Computed properties of Ti6Y2N (P-3m1)

This crystal was built from Ti6In2N (P-3m1; itself a constructed crystal) by replacing In by Y.

r2SCAN: meta-GGA DFT (our DFT code), gave the structure
HSE06: hybrid DFT (our DFT code), relaxed for itself
PBEsol: plane-wave DFT (our DFT code), relaxed for itself
PET-OMAD-S: machine-learned potential, relaxed for itself

Computing times, on virtual CPUs of a shared AMD EPYC server
Method | k-points | One run
r2SCAN (our DFT code) | 6×6×7 | 59 s on 1 CPU
r2SCAN (VASP) | 6×6×7 | not given
PBEsol (our DFT code) | 6×6×7 | 27 s on 1 CPU
r2SCAN+SOC (our DFT code) | 6×6×7 | 53 s on 2 CPUs
TM (VASP) | 6×6×7 | not given
HSE06 (our DFT code) | 6×6×7 | 61 s on 6 CPUs
HSE03 (our DFT code) | 6×6×7 | 60 s on 6 CPUs
PET-OMAD-S | n/a | under 1 s on 1 CPU
PBEsol+DMFT (w2dynamics) | 8×6×6 | not given
One run is the wall time to compute the 9-atom cell from scratch, at fixed geometry with those k-points, plus any analysis of its bands, orbitals and charges, which differs between methods. DMFT's k-points and times are for primitive cells, which can have fewer atoms, and one run covers its bands and all the iterations of its loop.

HSE06 tends to make a metal's bands too wide and its moments too large, so a GGA is often nearer to measurement. The density of states is a broadened average over interpolated bands, and can be 20% or more from the value at the Fermi level itself. A review of the runs doubts the density of states, as the average over energy may be far from the value at the Fermi level itself, and can even change the other way.

The crystal is trigonal, P-3m1 (No. 164), with a = 6.400 Å, c = 4.802 Å. Its sites are N 1a (0, 0, 0); Ti 6i (0.1518, 0.3037, 0.249); Y 2d (2/3, 1/3, 0.257).

Property | r2SCAN | HSE06 | PBEsol | PET-OMAD-S
Formation energy (eV/atom) | −0.311 | −0.286 | −0.317 | −0.317
Volume per atom (Å³) | 18.93 | 18.81 | 18.20 | 18.20
Bulk modulus (GPa) | n/a | n/a | 83 | n/a
Density of states at E_F (states/eV per atom) | 1.02 | 0.63 | 1.16 | n/a
Shear modulus (GPa) | n/a | n/a | 32 | n/a
Debye temperature from elasticity (K) | n/a | n/a | 328 | n/a
Highest phonon at Γ (cm⁻¹) | n/a | 580 | 591 | 573

It has no band gap in r2SCAN, and the states at the Fermi level are mainly Ti d. It has none in HSE06 or HSE03 either. Dynamical mean-field theory (PBEsol+DMFT in w2dynamics; U = 4.6 eV and J = 0.57 eV on Ti d; a static U of 6 eV on N p) describes the paramagnet at 600 K. Such results depend on U and J, and some true Mott insulators stay metals. The paramagnet is a Fermi liquid. It has a mass enhancement of 1.2 and no large unscreened d moment.

At 0 K, PBEsol finds no imaginary vibration at the zone centre, though HSE06 finds it unstable against strain.